Relaxed structures: Pt3Be on amorphous SiO2

The learned potential PET-MAD made the oxide and the electrode by melting and quenching. DFT then relaxed the atoms toward forces of 0.1 eV/Å.

A periodic stack of oxide and electrode (Be23O68Pt68Si34), relaxed in r2SCAN:
193
Lattice="10.5 0 0 0 10.5 0 0 0 27.2187" pbc="T T T"
O 5.515 5.248 0.034
Si 0.546 6.869 0.181
O 1.136 2.567 0.386
Si 0.224 3.929 0.5
O 6.912 0.129 0.612
O 4.449 8.826 0.633
O 0.808 5.394 0.811
O 0.685 10.48 0.867
O 0.084 7.92 1.318
Si 5.442 5.953 1.478
O 9.578 3.739 1.636
O 6.681 7.066 1.597
O 3.971 6.576 1.759
Si 0.786 9.25 1.933
Si 3.793 8.195 1.961
Si 7.307 0.438 2.129
O 8.871 0.83 2.232
O 2.315 8.79 2.192
O 6.447 1.799 2.482
O 6.045 5.141 2.798
O 8.697 5.843 3.048
Si 7.173 6.364 3.017
Si 9.401 4.382 3.118
O 7.049 9.658 3.105
O 4.63 8.594 3.263
O 0.062 9.725 3.316
Si 9.801 0.655 3.556
O 0.49 1.766 3.688
Si 5.676 2.013 3.857
O 4.19 2.646 3.943
O 0.364 4.4 3.852
O 8.463 3.433 4.004
Si 6.016 8.792 4.062
O 6.835 7.372 4.228
O 5.423 0.5 4.358
Si 0.638 3.036 4.715
O 8.772 0.902 4.813
O 6.581 2.587 5.116
Si 3.507 2.367 5.425
Si 8.465 2.457 5.356
O 2.076 3.058 5.421
O 5.49 9.042 5.648
O 3.459 0.755 5.846
Si 4.971 0.072 5.863
O 10.019 2.875 5.864
O 4.531 3.051 6.478
Si 6.093 2.499 6.886
O 7.838 2.521 6.928
O 5.815 0.85 7.009
Pt 9.905 5.821 7.671
Pt 7.258 5.769 7.884
Pt 2.039 5.895 7.932
Pt 4.651 5.821 8.037
Pt 0.675 8.169 8.112
Pt 3.437 8.183 8.189
Pt 0.717 3.655 8.494
Pt 8.621 7.916 8.643
Pt 6.017 7.99 8.598
Pt 8.601 3.486 8.716
Pt 5.955 3.693 8.927
Be 1.968 1.903 8.984
Pt 3.314 3.736 9.043
Be 10.076 1.753 9.071
Pt 2.026 10.175 9.185
Pt 9.909 10.037 9.506
Be 8.821 5.68 9.639
Pt 4.733 10.067 9.608
Be 2.019 7.442 9.679
Be 1.377 5.301 10.039
Be 4.422 6.94 9.999
Pt 7.313 9.637 10.226
Pt 6.003 1.718 10.631
Pt 10.415 7.249 10.716
Pt 3.359 1.554 10.801
Pt 8.578 1.616 10.845
Pt 7.131 6.842 10.873
Pt 0.748 1.435 11.042
Pt 10.049 4.04 10.966
Be 3.001 9.733 11.133
Pt 4.729 4.961 11.225
Pt 7.349 4.083 11.277
Pt 2.306 3.86 11.558
Pt 2.637 6.65 11.594
Pt 4.861 8.457 11.818
Be 9.045 5.928 11.915
Be 4.728 0.301 12.163
Pt 9.624 9.948 12.181
Be 7.857 8.443 12.314
Pt 6.948 0.156 12.649
Pt 1.541 8.963 12.57
Be 0.676 2.8 12.91
Be 5.855 4.418 13.035
Pt 4.615 2.468 13.092
Be 8.893 4.055 13.085
Be 9.008 1.373 13.233
Pt 0.493 5.184 13.218
Pt 2.236 0.966 13.298
Pt 9.814 7.595 13.381
Pt 7.405 6.03 13.499
Pt 4.708 6.393 13.587
Be 3.639 8.681 13.722
Pt 7.216 2.765 13.904
Pt 6.427 8.471 14.165
Pt 2.066 6.955 14.345
Pt 2.375 3.487 14.35
Pt 4.767 0.114 14.555
Pt 10.132 0.137 14.815
Pt 9.881 2.927 14.77
Pt 7.441 0.376 15.181
Pt 5.128 4.196 15.193
Pt 2.105 9.656 15.191
Be 3.994 2.095 15.405
Pt 9.358 5.718 15.409
Be 7.553 4.254 15.576
Be 0.945 4.788 15.612
Pt 8.822 8.419 15.629
Be 0.558 7.888 15.801
Pt 4.262 8.006 15.834
Pt 6.629 6.424 16.036
Pt 3.032 5.495 16.221
Be 6.231 9.285 16.352
Be 9.047 1.344 16.556
Pt 2.563 2.975 17.018
Pt 3.446 0.42 17.09
Pt 0.816 1.06 17.088
Pt 10.485 3.569 17.346
Be 6.024 4.617 17.398
Pt 5.198 2.439 17.452
Pt 7.816 3.088 17.518
Pt 0.709 6.21 17.547
Be 9.71 7.832 17.631
Pt 1.305 8.948 17.693
Pt 7.03 0.523 17.84
Pt 8.256 5.73 17.98
Pt 7.542 8.384 18.055
Pt 9.479 10.107 18.129
Pt 4.941 9.206 18.201
Pt 3.192 7.149 18.289
Pt 4.048 4.628 18.47
Pt 5.736 6.597 18.561
O 8.656 5.186 20.046
O 0.599 3.755 20.377
O 0.509 6.495 20.423
Si 10.223 5.087 20.666
O 1.794 1.312 21.327
O 1.783 8.951 21.399
Si 0.879 2.662 21.588
Si 8.037 5.483 21.612
Si 1.23 7.399 21.622
O 9.882 1.942 21.721
O 8.921 9.489 21.676
O 7.948 7.079 21.782
O 6.707 4.742 22.11
O 2.37 6.333 22.1
O 9.509 4.977 22.175
Si 1.667 10.409 22.199
Si 9.353 0.472 22.28
Si 8.968 8.098 22.548
O 10.496 7.569 22.64
O 1.631 3.7 22.687
O 7.929 0.815 22.935
O 4.14 4.481 22.914
O 0.235 10.488 23.005
Si 2.599 5.013 23.056
Si 5.694 4.196 23.297
O 2.712 0.065 23.417
O 6.032 2.61 23.499
Si 7.331 1.801 24.043
O 8.508 8.068 24.094
O 8.536 2.837 24.406
O 2.34 5.726 24.523
O 1.819 8.507 24.646
O 6.015 4.94 24.68
Si 2.259 10.081 24.907
Si 2.537 7.167 25.278
O 7.079 0.924 25.37
O 4.111 7.521 25.452
O 1.194 0.583 25.633
Si 8.617 7.669 25.665
O 6.037 9.148 25.797
O 3.578 10.1 25.823
Si 8.868 3.045 25.975
O 7.531 6.516 26.032
Si 6.69 5.137 26.134
O 10.076 4.079 26.227
O 10.018 7.015 26.154
Si 4.54 8.876 26.254
Si 7.191 10.127 26.344
O 8.485 9.141 26.366
O 9.446 1.625 26.616
O 7.54 3.803 26.555
O 2.008 7.18 26.802
Si 0.499 1.164 27

A periodic stack of oxide and electrode (Be23O68Pt68Si34), relaxed in r2SCAN:
193
Lattice="10.5 0 0 0 10.5 0 0 0 25.2" pbc="T T T"
Si 6.78 10.124 0.031
Si 6.665 4.901 0.371
Si 3.923 6.022 0.494
O 9.05 2.693 0.556
O 3.08 4.672 0.872
O 5.434 5.737 0.942
O 5.461 9.871 0.947
Si 4.122 0.321 0.997
Si 0.433 7.175 0.982
O 9.316 7.329 1.029
O 8.049 10.057 1.015
O 0.735 5.59 1.104
O 1.006 2.909 1.326
O 3.468 7.329 1.303
O 2.834 9.91 1.331
O 7.851 5.046 1.469
Si 1.668 4.382 1.61
Si 10.016 2.421 1.825
O 4.244 1.462 2.147
Si 8.491 6.396 2.065
Si 2.732 8.507 2.102
O 1.173 8.041 2.161
O 9.882 0.856 2.333
Si 8.389 0.162 2.474
O 7.437 1.436 2.739
O 7.31 7.254 2.744
O 9.552 3.393 3.028
O 1.791 4.388 3.231
O 9.631 6.1 3.162
O 5.722 3.264 3.52
O 3.521 8.81 3.515
Si 4.548 2.076 3.628
O 8.063 9.578 3.658
O 3.549 6.312 3.908
Si 6.847 2.161 4.058
Si 7.435 8.124 4.102
O 3.159 2.443 4.364
Si 4.276 7.713 4.442
O 5.597 1.162 4.558
Si 9.538 3.396 4.649
Si 1.964 3.507 4.591
O 5.855 8.04 4.636
Si 9.772 6.345 4.742
O 8.121 2.606 4.983
O 0.542 2.812 5.012
O 0.85 6.758 5.009
Si 2.397 6.235 5.125
O 8.579 7.432 5.078
O 9.456 4.865 5.342
O 2.37 4.697 5.648
O 3.356 7.464 5.867
Pt 6.123 3.415 7.485
Be 3.692 7.459 7.463
Pt 5.609 0.692 7.754
Pt 8.087 1.638 7.874
Pt 8.013 9.468 7.868
Pt 5.591 8.52 8.043
Pt 1.887 1.225 8.078
Pt 5.317 5.846 8.178
Pt 3.825 2.836 8.309
Pt 10.386 2.892 8.3
Pt 2.687 5.327 8.293
Pt 7.79 6.767 8.292
Pt 1.557 7.725 8.444
Pt 3.321 9.649 8.403
Pt 10.449 5.581 8.527
Pt 10.143 0.157 8.912
Pt 8.148 4.265 8.884
Be 1.818 3.475 9.204
Be 7.065 0.346 9.421
Pt 9.698 8.087 9.62
Be 9.067 1.886 9.856
Pt 5.809 3.395 10.106
Pt 4.718 0.788 10.249
Be 1.448 6.297 10.187
Be 2.147 1.194 10.277
Pt 7.125 8.629 10.348
Pt 1.545 9.436 10.453
Pt 3.75 5.845 10.637
Pt 6.459 6.003 10.61
Pt 4.463 8.404 10.602
Pt 0.526 2.8 11.033
Pt 3.276 3.096 11.027
Pt 9.593 5.537 11.019
Be 0.055 0.499 11.235
Pt 8.229 0.398 11.461
Pt 8.267 3.194 11.465
Be 6.336 1.762 11.616
Be 8.531 7.364 11.551
Be 3.427 9.953 11.703
Be 5.833 9.975 11.76
Pt 1.708 5.018 12.133
Pt 2.316 7.72 12.422
Pt 10.116 8.843 12.373
Pt 5.785 3.712 12.684
Pt 4.19 1.288 12.903
Pt 7.64 5.746 12.939
Pt 1.685 0.023 12.975
Be 1.915 2.397 12.993
Be 9.674 4.316 13.034
Pt 4.879 6.304 12.986
Pt 7.27 8.564 13.038
Pt 10.061 1.675 13.277
Pt 0.06 6.471 13.548
Pt 4.632 9.042 13.505
Be 8.851 10.18 13.706
Pt 6.685 0.681 13.761
Pt 3.491 3.826 13.972
Pt 8.026 3.031 14.203
Pt 0.816 3.914 14.559
Be 5.444 2.525 14.669
Pt 2.582 6.232 14.69
Be 7.01 6.99 14.787
Pt 9.118 8.259 14.973
Pt 2.399 8.889 15.014
Pt 6.086 4.774 15.177
Pt 1.312 1.295 15.285
Pt 8.856 5.354 15.263
Pt 4.568 0.513 15.556
Pt 4.945 7.291 15.648
Be 0.334 9.644 15.572
Pt 8.861 0.727 15.721
Be 3.264 2.502 15.787
Pt 6.713 9.327 15.849
Be 3.917 4.867 16.092
Be 6.702 1.165 16.288
Pt 0.687 7.234 16.288
Be 1.309 5.011 16.702
Pt 8.013 3.123 16.822
Pt 5.303 2.835 16.961
Pt 7.556 7.017 17.009
Pt 0.144 2.969 17.12
Be 8.652 9.278 17.087
Pt 3.695 9.03 17.298
Pt 2.796 1.011 17.489
Pt 2.986 6.411 17.502
Pt 0.177 0.113 17.581
Pt 2.786 3.666 17.647
Be 1.572 8.867 17.635
Pt 5.48 5.442 17.694
Pt 9.749 5.405 17.677
Pt 9.968 8.086 18.368
O 7.521 10.015 19.487
O 9.44 1.375 19.829
O 1.859 1.651 20.019
O 6.692 7.118 19.954
O 7.011 2.176 20.236
O 4.453 2.383 20.237
Si 7.102 8.649 20.343
Si 7.97 0.878 20.355
O 1.467 5.494 20.488
Si 0.316 1.719 20.614
O 5.873 4.614 20.647
Si 5.794 3.002 20.915
Si 3.126 1.948 21.035
O 0.16 3.229 21.248
Si 6.545 5.999 21.188
O 8.273 8.47 21.514
O 6.055 9.32 21.451
Si 1.388 4.243 21.595
O 0.397 0.534 21.693
Si 1.705 6.564 21.733
O 3.202 7.132 21.692
O 7.987 5.528 21.794
O 2.659 3.273 21.859
O 7.97 0.476 21.958
O 3.479 0.715 22.019
O 0.743 7.817 22.07
O 5.661 6.776 22.314
Si 7.389 9.519 22.439
O 5.649 2.736 22.53
O 1.424 5.338 22.825
Si 4.261 7.377 22.889
Si 0.36 0.328 23.269
O 8.032 2.715 23.338
Si 8.566 5.6 23.314
O 4.092 8.947 23.367
Si 3.354 10.408 23.419
O 9.235 7.02 23.537
Si 10.442 8.043 23.469
O 9.873 9.574 23.593
O 9.655 4.469 23.803
O 1.783 10.269 23.754
O 10.488 1.778 23.884
Si 6.532 2.482 23.863
O 7.082 9.135 23.972
O 3.877 6.41 24.131
Si 9.375 2.915 24.186
O 7.247 5.561 24.231
O 6.528 1.007 24.467
O 3.906 0.823 24.662
O 0.913 7.739 24.742
O 6.164 3.428 25.13

A periodic stack of oxide and electrode (Be23O68Pt68Si34), relaxed in r2SCAN:
193
Lattice="10.5 0 0 0 10.5 0 0 0 27.0494" pbc="T T T"
O 6.479 7.018 0.115
O 5.062 4.743 0.3
Si 3.136 7.821 0.477
Si 4.911 3.206 0.785
O 9.077 3.32 0.911
O 6.416 2.645 0.963
Si 10.428 4.233 0.962
Si 5.534 6.108 1.041
O 6.758 9.511 1.065
O 1.287 3.398 1.257
O 4.213 6.987 1.358
O 2.514 8.979 1.405
Si 7.848 2.63 1.722
O 2.211 1.069 1.925
O 8.237 1.083 1.965
O 3.899 3.171 2.066
Si 2.354 2.649 2.212
O 10.194 5.308 2.151
Si 7.547 10.161 2.304
O 6.402 5.69 2.351
Si 2.171 10.072 2.527
O 8.695 9.103 2.703
O 7.571 3.405 3.125
O 0.708 9.75 3.107
O 6.49 10.394 3.501
Si 7.083 4.882 3.58
Si 9.995 5.807 3.673
Si 9.969 8.908 3.669
O 3.243 10.032 3.738
O 1.995 2.993 3.75
O 10.358 7.365 3.767
O 8.434 5.613 4.118
O 4.495 7.044 4.343
O 0.584 5.067 4.62
O 10.199 1.461 4.719
O 5.903 4.757 4.709
Si 1.793 4.06 4.944
Si 4.602 5.61 5.147
O 9.534 9.442 5.145
Si 6.305 10.398 5.104
O 3.221 4.789 5.228
Si 3.43 10.369 5.305
O 4.883 0.619 5.462
Si 9.231 0.452 5.629
O 6.16 8.833 5.585
O 7.628 0.644 5.724
Si 4.81 7.94 5.708
O 2.151 0.679 5.854
Si 0.822 1.595 5.952
O 3.58 8.927 6.066
O 1.311 3.118 6.194
O 4.921 6.493 6.553
O 10.163 0.881 6.949
Be 8.522 7.537 8.225
Pt 7.598 5.417 8.676
Pt 4.824 5.959 8.713
Pt 10.185 6.136 8.692
Pt 7.138 2.824 8.821
Pt 9.692 3.535 8.881
Pt 9.126 0.963 9.048
Pt 4.602 3.328 8.987
Pt 1.843 3.388 9.019
Pt 10.1 8.961 9.022
Pt 7.383 9.325 8.972
Pt 4.747 8.743 9.096
Pt 2.267 6.015 9.245
Pt 5.386 0.809 9.326
Be 6.525 7.282 9.338
Be 3.211 1.621 9.432
Pt 2.136 8.624 9.522
Pt 1.197 0.586 9.61
Be 8.993 5.027 10.445
Be 0.589 7.245 10.505
Be 4.554 7.162 10.702
Pt 8.696 7.548 10.719
Pt 4.05 4.997 11.064
Pt 7.818 0.488 11.224
Pt 0.795 4.802 11.153
Pt 3.307 10.373 11.153
Pt 9.829 2.507 11.345
Pt 6.667 5.787 11.272
Pt 7.298 3.177 11.377
Pt 6.229 8.575 11.395
Pt 1.995 2.329 11.477
Pt 4.659 2.397 11.519
Be 5.516 0.256 11.551
Pt 2.572 7.222 11.907
Pt 0.117 0.081 12.106
Be 8.703 9.293 12.376
Pt 9.182 5.586 12.66
Pt 0.06 7.893 12.72
Be 4.275 8.887 12.655
Be 7.479 7.329 12.884
Be 6.484 1.785 13.045
Be 1.176 5.784 13.158
Pt 5.025 6.75 13.23
Pt 5.63 4.053 13.413
Pt 3.002 3.918 13.462
Pt 2.117 9.407 13.484
Pt 0.351 3.752 13.643
Pt 6.558 9.991 13.603
Pt 4.231 0.882 13.665
Pt 8.225 3.324 13.918
Pt 8.907 0.734 14.072
Pt 1.542 1.393 14.062
Pt 8.601 8.518 14.515
Pt 7.433 5.836 14.616
Pt 2.578 6.705 14.611
Be 4.25 5.218 14.909
Pt 4.363 8.989 14.943
Pt 6.574 1.592 15.343
Be 0.138 0.17 15.397
Be 1.791 4.443 15.369
Be 9.614 4.935 15.363
Pt 0.712 8.399 15.558
Be 2.436 10.136 15.744
Pt 3.29 2.313 15.767
Pt 10.008 2.577 15.834
Be 4.735 0.434 16.074
Pt 5.737 4.021 16.088
Pt 5.451 6.88 16.087
Pt 6.691 9.437 16.265
Be 7.861 3.101 16.452
Pt 8.915 6.916 16.658
Pt 0.857 5.982 16.772
Pt 9.288 9.622 16.988
Pt 3.411 5.382 17.113
Be 7.22 5.426 17.106
Pt 2.962 8.102 17.198
Pt 0.716 0.895 17.502
Pt 1.556 3.454 17.474
Pt 9.34 4.318 17.729
Pt 3.246 0.27 17.776
Pt 8.591 1.536 17.939
Be 7.052 7.756 17.901
Be 1.046 9.087 17.915
Pt 5.854 0.998 18.06
Pt 4.117 2.98 18.157
Pt 5.141 8.845 18.437
Pt 6.715 3.588 18.526
Pt 5.614 6.123 18.602
Be 9.377 8.015 18.658
Pt 7.606 9.661 19.034
O 0.356 8.364 19.15
Pt 8.174 6.159 19.32
O 0.684 1.613 20.711
O 0.053 4.312 20.76
Si 0.517 8.347 20.761
Si 9.786 5.764 20.912
O 1.631 9.497 21.138
O 0.572 6.795 21.219
O 9.6 8.849 21.393
Si 10.445 2.877 21.467
O 8.892 2.509 21.608
Si 1.304 0.482 21.736
O 6.321 2.383 22.163
O 7.976 0.119 22.272
O 8.831 5.748 22.275
O 2.557 1.26 22.425
Si 7.792 1.701 22.441
O 3.474 6.532 22.396
O 6.317 6.842 22.626
Si 9.31 9.791 22.666
O 0.123 0.227 22.851
O 0.664 2.994 22.939
O 3.098 3.949 22.899
Si 7.554 5.95 23.239
Si 4.82 7.026 23.231
Si 2.208 2.634 23.26
Si 3.139 5.415 23.586
Si 6.427 3.044 23.688
O 6.866 4.57 23.682
O 4.601 8.547 23.716
O 7.751 2.123 24.043
O 9.075 8.999 24.02
O 4.498 5.892 24.411
O 5.128 2.783 24.565
O 1.88 5.538 24.597
O 8.096 6.651 24.594
O 2.542 2.281 24.804
O 4.272 0.301 25.002
Si 9.107 7.807 25.087
Si 4.721 9.272 25.151
Si 4.027 1.853 25.29
O 0.107 7.276 25.261
O 6.262 9.165 25.61
Si 1.06 6.129 25.869
O 3.801 8.53 26.244
O 8.586 8.385 26.51
O 0.16 4.988 26.597
O 4.142 2.204 26.843
Si 7.019 8.512 26.875
O 2.015 6.786 26.997

A periodic stack of oxide and electrode (Be23O68Pt68Si34), relaxed in r2SCAN:
193
Lattice="10.5 0 0 0 10.5 0 0 0 27.9072" pbc="T T T"
O 4.477 1.573 0.044
O 7.512 8.517 0.679
Si 8.891 7.669 0.824
O 2.38 0.395 1.036
Si 6.013 9.005 1.002
Si 5.055 1.42 1.536
O 9.866 8.71 1.543
O 5.859 0.023 1.658
O 9.075 6.292 1.702
O 5.555 7.855 2.018
O 5.678 2.851 2.103
O 0.248 0.453 2.277
O 1.23 6.115 2.348
O 3.421 4.483 2.37
Si 1.843 0.802 2.541
O 3.743 1.7 2.606
Si 9.812 9.764 2.732
Si 10.175 5.762 2.78
Si 4.3 3.251 2.945
O 10.113 4.159 3.006
Si 2.612 5.716 3.102
O 1.421 2.261 3.235
O 8.337 10.328 3.199
O 3.633 6.932 3.366
Si 5.156 7.469 3.498
O 2.388 10.194 3.636
Si 0.065 2.883 3.904
O 10.407 9.047 4.053
O 9.192 2.067 4.187
O 6.134 6.366 4.223
O 9.808 6.435 4.205
O 5.338 8.8 4.408
Si 8.245 0.789 4.525
O 4.478 3.522 4.51
O 2.185 5.252 4.581
O 6.693 1.173 4.892
Si 2.682 10.152 5.233
O 3.824 0.834 5.38
O 0.626 3.283 5.397
Si 10.286 9.482 5.598
Si 1.485 4.563 5.834
Si 6.479 6.221 5.822
Si 9.658 6.531 5.802
O 9.001 10.485 5.751
Si 5.38 1.022 5.896
Si 5.037 8.793 6.023
O 3.399 8.864 5.975
O 1.206 10.205 5.974
Si 4.571 3.769 6.103
O 8.087 6.118 6.112
O 5.63 4.947 6.358
O 0.38 5.616 6.432
O 9.936 8.06 6.35
O 5.808 7.495 6.595
O 5.231 2.42 6.718
O 2.943 4.059 6.656
O 5.668 10.135 6.692
Be 2.792 3.985 8.322
Pt 9.327 8.352 8.897
Pt 9.801 0.659 9.138
Pt 1.41 2.342 9.163
Pt 0.87 5.187 9.191
Pt 3.355 6.142 9.203
Pt 4.902 3.953 9.348
Pt 8.789 5.849 9.34
Pt 3.928 8.693 9.394
Pt 9.458 3.254 9.512
Pt 1.373 7.785 9.486
Pt 3.952 1.456 9.58
Pt 6.003 6.409 9.677
Be 8.047 9.938 9.793
Pt 1.857 10.332 9.966
Pt 5.89 10.205 10.194
Pt 7.197 4.032 10.573
Be 5.733 2.183 10.694
Be 10.126 7.106 10.779
Pt 2.686 3.783 10.874
Pt 7.838 1.414 10.981
Be 4.362 5.391 11.045
Be 0.311 4.101 11.119
Be 5.266 8.025 11.122
Pt 7.629 8.135 11.103
Be 10.282 1.604 11.185
Pt 10.066 9.485 11.199
Be 1.626 8.408 11.76
Pt 3.703 9.572 12.02
Pt 8.923 5.698 12.065
Pt 1.3 5.985 12.059
Be 6.031 0.369 12.32
Pt 3.918 1.708 12.289
Pt 6.239 5.875 12.401
Pt 1.239 0.568 12.589
Pt 3.724 6.976 12.595
Pt 9.218 3.073 12.706
Pt 6.454 2.89 12.92
Pt 1.329 3.408 13.1
Pt 3.936 4.292 13.084
Pt 8.791 0.235 13.223
Pt 10.257 7.815 13.258
Pt 6.053 8.561 13.324
Be 7.883 7.056 13.617
Pt 2.253 8.748 14.175
Be 4.14 10.296 14.155
Be 4.913 2.121 14.393
Pt 7.574 4.904 14.54
Pt 10.274 5.347 14.496
Be 0.071 9.817 14.46
Pt 6.525 0.453 14.573
Pt 2.689 1.612 14.618
Be 8.149 2.242 14.578
Pt 10.467 1.656 14.797
Pt 2.35 6.062 14.941
Pt 5.062 6.192 14.863
Pt 8.32 8.735 15.039
Pt 4.08 3.769 15.748
Pt 4.719 8.648 15.709
Pt 0.319 7.798 15.913
Pt 1.38 3.669 16.002
Pt 6.543 2.814 16.084
Pt 4.474 0.768 16.343
Pt 1.515 10.326 16.267
Pt 9.174 3.503 16.369
Be 2.685 7.778 16.44
Pt 8.603 0.628 16.471
Pt 8.61 6.278 16.566
Be 6.488 9.962 16.734
Be 0.44 5.635 16.911
Pt 6.043 5.307 17.041
Be 2.901 5.371 16.983
Be 0.635 1.763 17.186
Be 8.867 8.835 17.279
Be 3.232 2.536 17.451
Pt 6.748 7.859 17.512
Be 7.227 1.697 17.947
Pt 4.221 6.987 18.064
Pt 2.177 8.623 18.429
Pt 4.823 9.609 18.478
Pt 10.372 10.146 18.456
Pt 2.604 0.73 18.586
Pt 4.069 4.298 18.626
Pt 10.115 7.488 18.617
Pt 7.264 3.729 18.698
Pt 9.787 4.833 18.723
Pt 5.106 1.888 18.776
Pt 9.558 2.192 18.759
Pt 1.542 3.249 18.788
Pt 1.812 5.919 18.786
Pt 7.565 10.199 18.759
Si 10.286 9.143 20.614
O 7.102 10.064 20.702
O 6.464 7.528 21.203
O 10.075 0.138 21.283
O 9.036 8.288 21.281
O 1.221 8.647 21.268
Si 7.489 8.775 21.545
O 2.138 6.195 21.722
O 4.686 5.576 21.796
O 3.864 8.105 21.802
Si 5.165 7.123 22.059
Si 2.278 7.785 22.096
O 0.427 2.338 22.305
O 2.703 3.714 22.374
Si 3.239 5.231 22.458
Si 10.378 0.857 22.657
O 7.292 9.125 23.137
Si 1.36 3.304 23.192
O 0.548 4.643 23.639
O 5.578 7.252 23.633
O 0.872 -0.001 23.675
O 2.017 7.891 23.707
O 9.158 0.806 23.781
O 3.355 5.682 24.029
Si 6.439 8.438 24.319
O 1.758 2.538 24.561
Si 10.185 0.019 24.823
Si 2.615 6.887 24.841
O 9.502 6.247 24.978
Si 0.247 5.212 25.134
O 5.39 9.431 25.078
O 9.791 9.038 25.328
O 7.462 7.842 25.428
O 1.458 6.142 25.699
Si 9.038 7.634 25.697
O 3.514 7.743 25.875
O 0.03 1.083 26.015
Si 0.945 2.445 25.959
O 0.122 3.866 26.091
Si 4.282 9.125 26.224
O 3.212 10.341 26.442
O 2.067 2.231 27.103
O 9.349 7.325 27.247
Si 2.992 0.991 27.569
O 5.07 8.942 27.624
